Relaxed surfaces of CaGeI4 (Cmmm)

Miller indices refer to the conventional cell with roughly a = 10.4 Å, b = 10.3 Å, c = 4.4 Å. A slab's termination, or an adsorbate's site, needn't be the most stable one. Unless it was free, the lattice is the bulk crystal's, which may come from another functional.

A (110) slab (4 Ca, 4 Ge and 16 I atoms), relaxed in r2SCAN with the first 10 atoms held:
24
Lattice="7.2968 0 0 0 9.0707 0 0 0 29.6135" pbc="T T F"
I 1.462 2.268 12.66
I 1.462 6.803 12.66
I 5.016 0 13.396
I 5.016 4.535 13.396
Ge 3.599 2.268 14.807
Ge 3.599 6.803 14.807
I 2.183 0 16.217
I 2.183 4.535 16.217
I 5.736 2.268 16.953
I 5.736 6.803 16.953
Ge 3.452 6.803 7.895
I 2.103 4.675 8.778
I 2.103 8.931 8.778
I 5.926 2.268 9.559
I 5.563 6.803 9.782
Ca 7.249 0.046 11.158
Ca 7.249 4.489 11.158
Ca 7.246 4.581 18.456
Ca 7.246 9.025 18.456
I 1.635 2.268 19.832
I 1.273 6.803 20.055
I 5.096 0.14 20.835
I 5.096 4.396 20.835
Ge 3.747 2.268 21.718

A (110) slab (2 Ca, 2 Ge and 8 I atoms), relaxed in r2SCAN with the first 4 atoms held:
12
Lattice="4.5354 0 0 0 7.2968 0 0 0 28.877" pbc="T T F"
Ca 0 7.264 12.569
I 2.268 1.462 14.07
I 0 5.016 14.807
Ge 2.268 3.599 16.217
I 0 5.166 7.811
Ge 2.268 3.8 9.063
I 0 1.838 10.136
I 2.268 5.36 11.399
I 0 2.056 17.521
I 2.268 5.46 18.559
Ca 0 7.277 19.808
I 2.268 1.016 21.524

A (100) slab (3 Ca, 3 Ge and 12 I atoms), relaxed in r2SCAN:
18
Lattice="4.5354 0 0 0 10.3424 0 0 0 29.5539" pbc="T T F"
I 2.268 0 7.56
Ca 0 0 9.559
I 0 3.209 9.616
I 0 7.133 9.616
Ge 2.268 5.171 9.804
I 2.268 0 11.78
I 2.268 5.171 12.641
Ge 2.268 0 14.777
I 0 2.035 14.777
Ca 0 5.171 14.777
I 0 8.308 14.777
I 2.268 5.171 16.913
I 2.268 0 17.773
Ge 2.268 5.171 19.75
I 0 3.209 19.938
I 0 7.133 19.938
Ca 0 0 19.995
I 2.268 0 21.994

A (130) slab (10 Ca, 10 Ge and 40 I atoms), relaxed in r2SCAN with the first 34 atoms held:
60
Lattice="9.0707 0 0 0 16.2869 0 0 0 31.3654" pbc="T T F"
I 2.268 1.231 11.741
I 6.803 1.231 11.741
I 0 8.756 12.153
I 4.535 8.756 12.153
Ca 0 3.24 12.414
Ca 4.535 3.24 12.414
I 0 14.01 12.675
I 4.535 14.01 12.675
I 2.268 5.249 13.086
I 6.803 5.249 13.086
Ge 2.268 8.121 14.048
Ge 6.803 8.121 14.048
I 2.268 10.994 15.01
I 6.803 10.994 15.01
I 0 2.233 15.422
I 4.535 2.233 15.422
Ca 0 13.003 15.683
Ca 4.535 13.003 15.683
I 0 7.487 15.944
I 4.535 7.487 15.944
I 2.268 15.012 16.355
I 6.803 15.012 16.355
Ge 2.268 1.598 17.317
Ge 6.803 1.598 17.317
I 2.268 4.47 18.279
I 6.803 4.47 18.279
I 0 11.996 18.691
I 4.535 11.996 18.691
Ca 0 6.48 18.952
Ca 4.535 6.48 18.952
I 0 0.963 19.213
I 4.535 0.963 19.213
I 2.268 8.489 19.625
I 6.803 8.489 19.625
I 6.803 8.086 7.912
Ge 2.268 4.909 7.966
I 2.268 7.772 8.189
I 0.126 15.49 8.68
I 4.41 15.49 8.68
I 2.268 11.703 9.039
Ca 4.609 9.723 9.235
Ca 8.997 9.723 9.235
I 0.088 4.452 9.446
I 4.447 4.452 9.446
I 6.803 11.857 9.611
Ge 2.268 14.872 10.196
Ge 6.803 14.587 11.047
Ge 2.268 11.419 20.319
Ge 6.803 11.134 21.169
I 2.268 14.149 21.754
I 4.623 5.268 21.919
I 8.983 5.268 21.919
Ca 0.074 16.283 22.13
Ca 4.462 16.283 22.13
I 6.803 14.304 22.326
I 4.661 10.516 22.685
I 8.945 10.516 22.685
I 6.803 1.947 23.176
Ge 6.803 4.81 23.399
I 2.268 1.633 23.454

A (010) slab (3 Ca, 3 Ge and 12 I atoms), relaxed in r2SCAN with the first 6 atoms held:
18
Lattice="4.5354 0 0 0 10.2961 0 0 0 29.3602" pbc="T T F"
I 0 5.148 12.681
Ca 0 0 14.68
I 2.268 2.119 14.68
Ge 2.268 5.148 14.68
I 2.268 8.177 14.68
I 0 5.148 16.679
I 0 0 7.464
I 2.268 3.1 9.166
I 2.268 7.196 9.166
Ge 2.268 0 9.35
Ca 0 5.148 9.628
I 0 0 11.513
I 0 0 17.847
Ca 0 5.148 19.732
Ge 2.268 0 20.01
I 2.268 3.1 20.194
I 2.268 7.196 20.194
I 0 0 21.897
